Relaxed point defects in NaLaSe2 (R-3m)

Each is one defect in a periodic cell, named by the atoms that it adds and removes. Nearby atoms may have rearranged, and its site needn't be the most stable one. Unless it was free, the lattice is the bulk crystal's, which may come from another functional.

One Se vacancy (La12Na12Se23, charge +2), loosely relaxed in r2SCAN+rVV10:
47
Lattice="-8.7028 2.5123 -6.8388 -2.1757 -8.793 -6.8388 -10.8785 1.2561 6.8388" pbc="T T T"
La -10.868 -3.569 -10.433
Se -6.586 -6.317 -8.593
Se -13.012 -2.564 -8.622
Se -8.765 -2.544 -8.595
Na -17.372 -5 -6.869
Na -10.877 -1.288 -6.863
Na -13.24 -4.919 -6.702
Na -8.523 -4.918 -6.694
Se -13.13 -0.044 -5.153
Se -8.718 -7.535 -5.114
Se -10.888 -3.779 -5.119
Se -4.306 -7.553 -5.047
Se -19.623 -3.79 -5.033
Se -15.27 -3.769 -5.043
Se -6.486 -3.743 -5.049
Se -8.699 0.048 -5.049
La -11.06 1.157 -3.621
La -6.35 1.171 -3.597
La -15.192 -6.28 -3.381
La -10.858 -6.264 -3.423
La -6.534 -6.287 -3.427
La -17.426 -2.524 -3.378
La -13.071 -2.548 -3.402
La -8.715 -2.517 -3.431
La -4.344 -2.507 -3.355
La -15.266 1.262 -3.401
Se -8.688 -5.014 -1.76
Se -15.23 -1.255 -1.764
Se -10.868 -1.186 -1.798
Se -6.553 -1.19 -1.785
Se -12.989 2.49 -1.796
Se -13.039 -5.018 -1.734
Se -2.166 -1.246 -1.721
Se -17.391 2.525 -1.736
Na -13.039 -7.525 0.002
Na -10.842 -3.751 -0.028
Na -6.581 -3.793 -0.012
Na -15.252 -3.745 -0.023
Na -17.396 -0.029 -0.027
Na -13.013 0.024 -0.047
Na -4.392 0.023 -0.021
Na -8.722 -0.214 0.135
Se -13.049 -2.429 1.719
Se -15.16 1.22 1.716
Se -10.859 1.268 1.738
Se -8.726 -2.542 1.8
La -10.863 -1.219 3.462

One Na vacancy (La12Na11Se24, charge -1), relaxed in r2SCAN+rVV10:
47
Lattice="-8.7028 2.5123 -6.8388 -2.1757 -8.793 -6.8388 -10.8785 1.2561 6.8388" pbc="T T T"
La -10.874 -3.785 -10.326
Se -10.874 -6.28 -8.629
Se -6.537 -6.283 -8.599
Se -13.037 -2.519 -8.608
Se -8.707 -2.525 -8.604
Na -10.857 -1.257 -6.851
Na -17.4 -5.037 -6.837
Na -13.036 -5.036 -6.84
Na -8.717 -5.036 -6.845
Se -8.717 -7.522 -5.076
Se -4.393 -7.505 -5.074
Se -15.224 -3.779 -5.081
Se -10.871 -3.79 -5.072
Se -6.538 -3.778 -5.091
Se -19.535 -3.744 -5.067
Se -8.695 -0.055 -5.072
Se -13.045 0 -5.121
La -10.851 1.271 -3.498
La -6.537 1.265 -3.484
La -15.208 -6.289 -3.366
La -10.894 -6.293 -3.35
La -6.525 -6.28 -3.413
La -17.398 -2.51 -3.418
La -13.046 -2.508 -3.436
La -8.699 -2.514 -3.412
La -4.351 -2.517 -3.433
La -15.22 1.258 -3.437
Se -13.052 -4.968 -1.779
Se -2.211 -1.28 -1.787
Se -15.209 -1.246 -1.762
Se -10.876 -1.231 -1.775
Se -6.519 -1.244 -1.771
Se -17.353 2.482 -1.779
Se -13.029 2.502 -1.776
Se -8.699 -5.024 -1.729
Na -15.215 -3.783 -0.013
Na -10.892 -3.763 0.005
Na -6.52 -3.764 -0.001
Na -17.409 0.017 -0.002
Na -13.033 0.011 -0.001
Na -8.711 0.015 -0.004
Na -4.336 0.013 -0.013
Se -13.037 -2.496 1.749
Se -15.209 1.26 1.75
Se -8.71 -2.504 1.759
Se -10.87 1.256 1.779
La -10.872 -1.238 3.477

One La vacancy (La11Na12Se24, charge -3), loosely relaxed in r2SCAN+rVV10:
47
Lattice="-8.7028 2.5123 -6.8388 -2.1757 -8.793 -6.8388 -10.8785 1.2561 6.8388" pbc="T T T"
La -10.878 -3.761 -10.264
Se -10.883 -6.291 -8.61
Se -6.537 -6.277 -8.628
Se -13.041 -2.518 -8.631
Se -8.696 -2.53 -8.63
Na -17.483 -4.981 -6.956
Na -10.872 -1.254 -6.824
Na -12.965 -5.084 -6.731
Na -8.788 -5.079 -6.737
Se -8.571 -7.61 -5.163
Se -10.873 -3.627 -5.163
Se -4.336 -7.546 -5.055
Se -19.572 -3.765 -5.083
Se -15.23 -3.777 -5.103
Se -6.514 -3.768 -5.104
Se -13.064 -0.014 -5.06
Se -8.703 0.009 -5.053
La -15.123 -6.283 -3.429
La -6.644 -6.297 -3.42
La -12.996 -2.614 -3.427
La -8.767 -2.618 -3.42
La -17.385 -2.511 -3.423
La -4.337 -2.514 -3.427
La -10.903 1.245 -3.426
La -6.513 1.249 -3.427
La -15.274 1.354 -3.424
Se -15.215 -1.25 -1.794
Se -6.518 -1.249 -1.796
Se -13.187 -4.961 -1.692
Se -8.556 -4.947 -1.688
Se -10.874 -1.258 -1.749
Se -2.181 -1.262 -1.736
Se -17.412 2.361 -1.692
Se -13.049 2.51 -1.743
Na -12.96 -7.49 -0.108
Na -10.875 -3.871 -0.121
Na -15.236 -3.77 -0.028
Na -6.5 -3.754 -0.014
Na -17.409 -0.009 -0.026
Na -13.079 -0.019 0.008
Na -4.341 -0.003 0.018
Na -8.704 0.096 0.108
Se -8.706 -2.512 1.745
Se -11.02 1.171 1.679
Se -13.056 -2.532 1.776
Se -15.245 1.252 1.777
La -10.827 -1.163 3.414

One interstitial Se atom (La12Na12Se25, charge -2), loosely relaxed in r2SCAN+rVV10:
49
Lattice="-8.7028 2.5123 -6.8388 -2.1757 -8.793 -6.8388 -10.8785 1.2561 6.8388" pbc="T T T"
La -10.885 -3.836 -10.039
Se -6.485 -6.263 -8.561
Se -8.664 -2.488 -8.563
Se -13.066 -2.447 -8.536
Se -11.005 -6.354 -8.432
Na -4.352 -5.11 -6.838
Na -17.479 -5.029 -6.793
Na -13.054 -4.978 -6.784
Na -8.688 -5.017 -6.767
Na -15.184 -1.23 -6.823
Na -10.854 -1.214 -6.815
Na -6.603 -1.216 -6.838
Na -8.716 2.501 -6.78
Se -15.252 -3.787 -5.109
Se -6.515 -3.762 -5.091
Se -4.36 -7.577 -5.003
Se -8.626 -7.502 -5.041
Se -19.632 -3.8 -4.984
Se -10.811 -3.724 -5.04
Se -13.083 -0.017 -5.031
Se -8.743 0.009 -5
La -4.226 -2.438 -3.569
La -15.231 -6.404 -3.544
La -13.062 -2.587 -3.467
La -15.295 1.286 -3.465
La -6.476 -6.241 -3.392
La -17.446 -2.542 -3.438
La -8.641 -2.492 -3.39
La -10.888 1.253 -3.413
La -10.78 -6.227 -3.233
La -6.586 1.283 -3.2
Se -13.085 -5.034 -1.754
Se -15.283 -1.288 -1.839
Se -10.864 -1.324 -1.786
Se -17.428 2.486 -1.754
Se -13.105 2.559 -1.784
Se -8.584 -4.958 -1.66
Se -6.478 -1.298 -1.695
Se -2.16 -1.25 -1.571
Na -13.095 -0.023 -0.766
Na -10.917 -3.831 0.049
Na -4.296 -0.004 0.023
Na -8.665 -0.022 0.056
Se -8.729 -2.524 1.733
Se -13.097 -3.05 1.785
Se -13.028 0.016 1.763
Se -15.72 1.489 1.784
Se -10.393 1.536 1.786
La -10.986 -1.194 3.295

One interstitial Na atom (La12Na13Se24, charge +1), loosely relaxed in r2SCAN+rVV10:
49
Lattice="-8.7028 2.5123 -6.8388 -2.1757 -8.793 -6.8388 -10.8785 1.2561 6.8388" pbc="T T T"
La -10.884 -3.789 -10.223
Se -10.897 -6.291 -8.583
Se -6.53 -6.273 -8.615
Se -8.696 -2.517 -8.616
Se -13.045 -2.576 -8.493
Na -4.335 -5.439 -6.899
Na -6.873 -1.038 -6.898
Na -17.425 -5.066 -6.849
Na -13.039 -5.059 -6.825
Na -21.732 -5.013 -6.822
Na -8.679 -5.007 -6.836
Na -15.285 -1.285 -6.79
Na -10.822 -1.277 -6.793
Se -8.68 -7.483 -5.094
Se -19.63 -3.796 -5.092
Se -15.247 -3.816 -5.114
Se -10.822 -3.773 -5.096
Se -13.043 0.005 -5.137
Se -4.361 -7.557 -5.031
Se -6.468 -3.737 -4.986
Se -8.725 -0.001 -5.029
La -17.445 -2.537 -3.506
La -13.029 -2.532 -3.524
La -15.229 1.287 -3.524
La -15.229 -6.288 -3.425
La -10.835 -6.254 -3.408
La -6.535 -6.281 -3.368
La -8.706 -2.524 -3.37
La -10.904 1.246 -3.414
La -6.548 1.263 -3.384
La -4.339 -2.507 -3.056
Se -15.23 -1.257 -2.005
Se -13.042 -5.017 -1.79
Se -10.902 -1.275 -1.771
Se -17.391 2.516 -1.792
Se -13.084 2.5 -1.768
Se -8.696 -5.021 -1.72
Se -6.577 -1.219 -1.658
Se -2.102 -1.212 -1.674
Na -12.71 0.199 -0.054
Na -10.922 -3.76 -0.006
Na -8.72 0.028 0.012
Na -4.346 0.059 0.049
Na -15.24 -1.268 0.576
Se -8.75 -2.502 1.728
Se -13.121 -2.495 1.835
Se -15.249 1.187 1.833
Se -10.837 1.278 1.787
La -10.886 -1.251 3.415

One interstitial La atom (La13Na12Se24, charge +3), loosely relaxed in r2SCAN+rVV10:
49
Lattice="-8.7028 2.5123 -6.8388 -2.1757 -8.793 -6.8388 -10.8785 1.2561 6.8388" pbc="T T T"
La -10.859 -3.787 -10.111
Se -10.913 -6.303 -8.532
Se -13.058 -2.584 -8.45
Se -8.681 -2.558 -8.454
Se -6.553 -6.239 -8.447
Na -13.044 -5.082 -6.793
Na -21.665 -4.979 -6.749
Na -17.429 -4.998 -6.744
Na -8.661 -5 -6.728
Na -4.373 -4.981 -6.727
Na -15.292 -1.296 -6.733
Na -10.858 -1.317 -6.742
Na -6.507 -1.303 -6.726
Se -13.078 -0.016 -5.141
Se -8.729 -7.465 -5.038
Se -4.322 -7.433 -5.042
Se -15.294 -3.889 -4.991
Se -19.584 -3.77 -4.968
Se -10.828 -3.829 -5.038
Se -8.599 -0.03 -5.037
Se -6.473 -3.741 -4.912
La -13.062 -2.748 -3.572
La -15.434 1.367 -3.572
La -10.679 1.376 -3.615
La -10.819 -6.251 -3.271
La -6.522 -6.258 -3.332
La -17.432 -2.533 -3.341
La -8.675 -2.528 -3.329
La -6.525 1.282 -3.268
La -15.254 -6.273 -3.1
La -4.398 -2.537 -3.081
Na -13.052 0.001 -2.547
Se -15.202 -1.24 -1.664
Se -10.912 -1.238 -1.674
Se -13.058 2.47 -1.669
Se -13.016 -4.991 -1.648
Se -8.682 -5.017 -1.65
Se -6.59 -1.225 -1.605
Se -17.355 2.522 -1.647
Se -2.169 -1.255 -1.526
Na -8.748 0.034 0.049
Na -10.869 -3.797 0.091
Na -4.39 0.046 0.104
La -13.056 -0.001 0.343
Se -8.836 -2.513 1.848
Se -13.07 -2.463 1.947
Se -15.193 1.217 1.946
Se -10.916 1.237 1.944
La -10.882 -1.279 3.734

La in place of one Na atom (La13Na11Se24, charge +2), relaxed in r2SCAN+rVV10:
48
Lattice="-8.7028 2.5123 -6.8388 -2.1757 -8.793 -6.8388 -10.8785 1.2561 6.8388" pbc="T T T"
La -10.881 -3.738 -10.134
Se -6.481 -6.28 -8.605
Se -13.077 -2.497 -8.586
Se -8.678 -2.474 -8.603
Se -10.867 -6.276 -8.543
Na -17.378 -5.003 -6.843
Na -13.068 -5.006 -6.837
Na -8.673 -5.005 -6.843
Na -4.376 -4.988 -6.844
Na -10.906 -1.263 -6.83
Na -6.506 -1.296 -6.838
Se -8.675 -7.554 -5.1
Se -4.297 -7.573 -5.079
Se -19.632 -3.798 -5.08
Se -6.538 -3.777 -5.076
Se -15.233 -3.74 -5.092
Se -10.879 -3.737 -5.1
Se -8.707 0.065 -5.078
Se -13.025 0.017 -5.05
La -10.86 -6.273 -3.559
La -15.256 -6.266 -3.547
La -6.544 -6.278 -3.404
La -17.381 -2.498 -3.4
La -13.049 -2.495 -3.437
La -8.708 -2.529 -3.406
La -4.379 -2.529 -3.443
La -15.214 1.25 -3.436
La -10.899 1.244 -3.282
La -6.501 1.236 -3.298
Se -13.051 -5.09 -1.766
Se -8.733 -5.043 -1.793
Se -15.221 -1.252 -1.766
Se -2.126 -1.229 -1.762
Se -17.459 2.545 -1.763
Se -10.879 -1.29 -1.742
Se -6.524 -1.287 -1.75
Se -13.084 2.527 -1.741
Na -10.863 -3.762 -0.014
Na -6.528 -3.769 -0.001
Na -13.09 -0.022 0.001
Na -8.687 -0.031 -0.003
Na -4.379 -0.013 0.003
Se -8.679 -2.532 1.745
Se -10.89 1.247 1.701
Se -13.08 -2.554 1.761
Se -15.277 1.253 1.761
La -10.875 -1.289 3.293
La -10.878 1.255 6.835
